Relaxed structures: Fm-3m ScS(100) on P63/mmc AuSn(0001)

6 cells of ScS(100) on 5 of AuSn(0001), with [01-1] along [1-100]; the film is strained by +2.0% and −1.9% in the plane and +0.2% along its normal. The learned potential PET-MAD placed the film on the substrate, for up to three pairs of terminations. DFT then relaxed up to 6 Å on each side of the interface, with the rest of the substrate held and the rest of the film rigid, and the same atoms of each slab alone.

The interface (25 Au, 30 S, 30 Sc and 25 Sn atoms), relaxed in r2SCAN+rVV10:
110
Lattice="0 7.5072 0 -10.8357 -3.7536 0 0 0 40.32" pbc="T T F"
Sn -8.675 -2.502 7.364
Sn -6.508 1.251 7.364
Sn -2.174 1.251 7.364
Sn -4.341 5.005 7.364
Sn -0.007 5.005 7.364
Au -8.675 0 8.55
Au -4.34 0 8.55
Au -0.006 0 8.55
Au -6.508 3.754 8.55
Au -2.173 3.754 8.55
Sn -6.504 -1.251 9.998
Sn -8.671 2.502 9.998
Sn -4.337 2.502 9.998
Sn -0.003 2.502 9.998
Sn -2.17 6.256 9.998
Au -8.671 -0.001 11.428
Au -4.337 -0.001 11.428
Au -0.003 -0.001 11.428
Au -6.504 3.753 11.428
Au -2.17 3.753 11.428
Sn -8.669 -2.502 12.836
Sn -6.501 1.251 12.836
Sn -2.167 1.251 12.836
Sn -4.334 5.005 12.836
Sn 0 5.005 12.836
Au -8.669 0 14.233
Au -4.334 0 14.233
Au 0 0 14.233
Au -6.501 3.754 14.233
Au -2.167 3.754 14.233
Sn -6.48 -1.277 15.648
Sn -8.682 2.481 15.641
Sn -0.052 2.472 15.64
Sn -4.334 2.453 15.687
Sn -2.196 6.211 15.699
Au -10.819 -3.738 17.022
Au -8.688 -0.085 16.969
Au -6.545 3.771 17.02
Au -4.262 -0.051 17.11
Au -2.25 3.696 17.1
Sn -6.475 1.296 18.333
Sn -0.026 5.04 18.328
Sn -4.462 5.067 18.538
Sn -8.654 -2.381 18.626
Sn -2.015 1.331 18.574
Au -8.666 0.402 19.718
Au -4.295 0.742 19.905
Au -10.696 3.73 19.858
Au -6.618 3.741 19.865
Au -2.206 4.428 19.898
Sc -10.567 1.164 21.558
Sc -6.761 1.153 21.562
Sc -10.448 -2.825 22.4
Sc -3.271 0.998 22.411
Sc -6.87 4.683 22.41
Sc -3.211 4.75 22.405
S -8.653 -0.937 22.496
S -5.106 -0.923 22.474
S -1.367 2.832 22.48
S -8.661 2.763 22.566
S -5.014 2.873 22.582
S -1.472 6.628 22.575
S -10.454 -2.796 25.061
Sc -8.659 -0.893 25.075
Sc -5.045 -0.907 25.073
S -10.47 0.958 25.067
S -6.845 0.958 25.067
S -3.233 0.962 25.057
Sc -8.655 2.813 25.105
Sc -5.034 2.833 25.12
Sc -1.437 2.847 25.078
S -6.862 4.713 25.066
S -3.245 4.718 25.055
Sc -1.441 6.585 25.116
Sc -10.463 -2.798 27.69
S -8.658 -0.921 27.69
S -5.046 -0.921 27.69
Sc -10.463 0.956 27.69
Sc -6.852 0.956 27.69
Sc -3.24 0.956 27.69
S -8.658 2.833 27.69
S -5.046 2.833 27.69
S -1.434 2.833 27.69
Sc -6.852 4.709 27.69
Sc -3.24 4.709 27.69
S -1.434 6.586 27.69
S -10.465 -2.803 30.233
S -10.465 0.95 30.233
S -6.853 0.95 30.233
S -3.241 0.95 30.233
S -6.853 4.704 30.233
S -3.241 4.704 30.233
Sc -8.657 -0.926 30.315
Sc -5.045 -0.926 30.315
Sc -8.657 2.828 30.315
Sc -5.045 2.828 30.315
Sc -1.433 2.828 30.315
Sc -1.433 6.582 30.315
Sc -10.464 -2.804 32.695
Sc -10.464 0.95 32.695
Sc -6.852 0.95 32.695
Sc -3.24 0.95 32.695
Sc -6.852 4.704 32.695
Sc -3.24 4.704 32.695
S -8.658 -0.927 32.998
S -5.046 -0.927 32.998
S -8.658 2.827 32.998
S -5.046 2.827 32.998
S -1.434 2.827 32.998
S -1.434 6.58 32.998

The strained slab of Fm-3m ScS(100) alone (30 S and 30 Sc atoms), relaxed in r2SCAN+rVV10:
60
Lattice="0 7.5072 0 -10.8357 -3.7536 0 0 0 24" pbc="T T F"
S -8.653 -0.891 6.665
S -5.042 -0.891 6.665
S -8.654 2.862 6.665
S -5.042 2.862 6.665
S -1.43 2.862 6.665
S -1.43 6.616 6.665
Sc -10.46 -2.768 7.003
Sc -10.46 0.985 7.003
Sc -6.848 0.985 7.003
Sc -3.236 0.986 7.003
Sc -6.848 4.739 7.003
Sc -3.236 4.739 7.003
Sc -8.654 -0.89 9.35
Sc -5.042 -0.89 9.35
Sc -8.654 2.863 9.35
Sc -5.042 2.863 9.35
Sc -1.43 2.863 9.35
Sc -1.43 6.617 9.35
S -10.46 -2.767 9.457
S -10.46 0.986 9.457
S -6.848 0.987 9.457
S -3.236 0.987 9.457
S -6.848 4.74 9.457
S -3.236 4.74 9.457
Sc -10.46 -2.764 12.004
S -8.654 -0.887 12.004
S -5.042 -0.887 12.004
Sc -10.46 0.989 12.004
Sc -6.848 0.989 12.004
Sc -3.236 0.989 12.004
S -8.654 2.866 12.004
S -5.042 2.866 12.004
S -1.43 2.866 12.004
Sc -6.848 4.743 12.004
Sc -3.236 4.743 12.004
S -1.43 6.62 12.004
S -10.461 -2.77 14.548
S -10.461 0.984 14.548
S -6.849 0.984 14.548
S -3.237 0.984 14.548
S -6.849 4.737 14.548
S -3.237 4.737 14.548
Sc -8.653 -0.892 14.63
Sc -5.041 -0.892 14.63
Sc -8.653 2.862 14.63
Sc -5.041 2.862 14.63
Sc -1.429 2.862 14.63
Sc -1.429 6.615 14.63
Sc -10.46 -2.77 17.01
Sc -10.46 0.984 17.01
Sc -6.848 0.984 17.01
Sc -3.236 0.984 17.01
Sc -6.848 4.737 17.01
Sc -3.236 4.737 17.01
S -8.654 -0.893 17.313
S -5.042 -0.893 17.313
S -8.654 2.86 17.313
S -5.042 2.86 17.313
S -1.431 2.86 17.313
S -1.431 6.614 17.313

The interface (25 Au, 30 S, 30 Sc and 25 Sn atoms), relaxed in r2SCAN+rVV10:
110
Lattice="0 7.5072 0 -10.8357 -3.7536 0 0 0 40.32" pbc="T T F"
Au -8.675 -0.011 7.308
Au -4.34 -0.011 7.308
Au -6.508 3.743 7.308
Au -2.173 3.743 7.308
Au -0.006 7.496 7.308
Sn -8.673 -2.51 8.48
Sn -6.506 1.244 8.48
Sn -2.172 1.244 8.48
Sn -4.339 4.998 8.48
Sn -0.005 4.998 8.48
Au -10.833 -3.75 10.118
Au -8.666 0.003 10.118
Au -4.332 0.003 10.118
Au -6.499 3.757 10.118
Au -2.164 3.757 10.118
Sn -10.834 -1.25 11.476
Sn -6.499 -1.25 11.476
Sn -8.666 2.504 11.476
Sn -4.332 2.504 11.476
Sn -2.165 6.258 11.476
Au -8.669 0 12.917
Au -4.334 0 12.917
Au 0 0 12.917
Au -6.501 3.754 12.917
Au -2.167 3.754 12.917
Sn -8.669 -2.502 14.313
Sn -6.501 1.251 14.313
Sn -2.167 1.251 14.313
Sn -4.334 5.005 14.313
Sn 0 5.005 14.313
Au -6.515 3.741 15.655
Au -2.145 3.744 15.694
Au -0.035 7.493 15.698
Au -4.33 -0.055 15.782
Au -8.678 -0.042 15.776
Sn -4.302 2.442 17.047
Sn -8.656 2.444 17.059
Sn -10.795 -1.301 17.182
Sn -6.493 -1.202 17.218
Sn -2.182 6.209 17.196
Au -6.459 3.786 18.408
Au -10.739 3.638 18.518
Au -2.198 3.651 18.522
Au -8.723 -0.029 18.754
Au -4.218 -0.006 18.766
Sn -6.482 1.327 19.515
Sn -8.605 -2.614 19.703
Sn -1.964 1.203 19.731
Sn -4.343 4.907 19.704
Sn -0.125 4.951 19.737
Sc -8.324 0.696 21.767
Sc -4.634 0.69 21.75
S -6.479 -1.036 22.548
S -10.094 -1.087 22.579
Sc -1.111 0.799 22.587
S -6.477 2.636 22.595
S -10.034 2.67 22.606
S -2.927 2.668 22.601
Sc -1.013 4.544 22.584
Sc -8.29 4.555 22.633
Sc -4.668 4.555 22.629
S -2.863 6.421 22.579
S -8.288 0.781 25.141
S -4.674 0.78 25.144
Sc -10.1 -1.095 25.163
Sc -6.481 -1.083 25.167
S -1.059 0.783 25.168
Sc -10.083 2.663 25.174
Sc -6.48 2.655 25.176
Sc -2.878 2.659 25.172
S -8.275 4.541 25.193
S -4.686 4.543 25.191
S -1.068 4.538 25.166
Sc -2.86 6.411 25.163
S -10.093 -1.094 27.774
S -6.481 -1.094 27.774
Sc -8.287 0.783 27.774
Sc -4.675 0.783 27.774
Sc -1.063 0.783 27.774
S -10.093 2.66 27.774
S -6.481 2.66 27.774
S -2.869 2.66 27.774
Sc -8.287 4.536 27.774
Sc -4.675 4.537 27.774
Sc -1.063 4.537 27.774
S -2.869 6.413 27.774
S -8.288 0.777 30.318
S -4.676 0.777 30.318
S -1.064 0.777 30.318
S -8.288 4.531 30.318
S -4.676 4.531 30.318
S -1.064 4.531 30.318
Sc -10.092 -1.098 30.4
Sc -6.48 -1.098 30.4
Sc -10.092 2.655 30.4
Sc -6.48 2.655 30.4
Sc -2.868 2.655 30.4
Sc -2.868 6.409 30.4
Sc -8.287 0.777 32.779
Sc -4.675 0.777 32.779
Sc -1.063 0.777 32.779
Sc -8.287 4.531 32.779
Sc -4.675 4.531 32.779
Sc -1.063 4.531 32.779
S -10.093 -1.1 33.082
S -6.481 -1.1 33.082
S -10.093 2.654 33.082
S -6.481 2.654 33.082
S -2.869 2.654 33.082
S -2.869 6.407 33.082
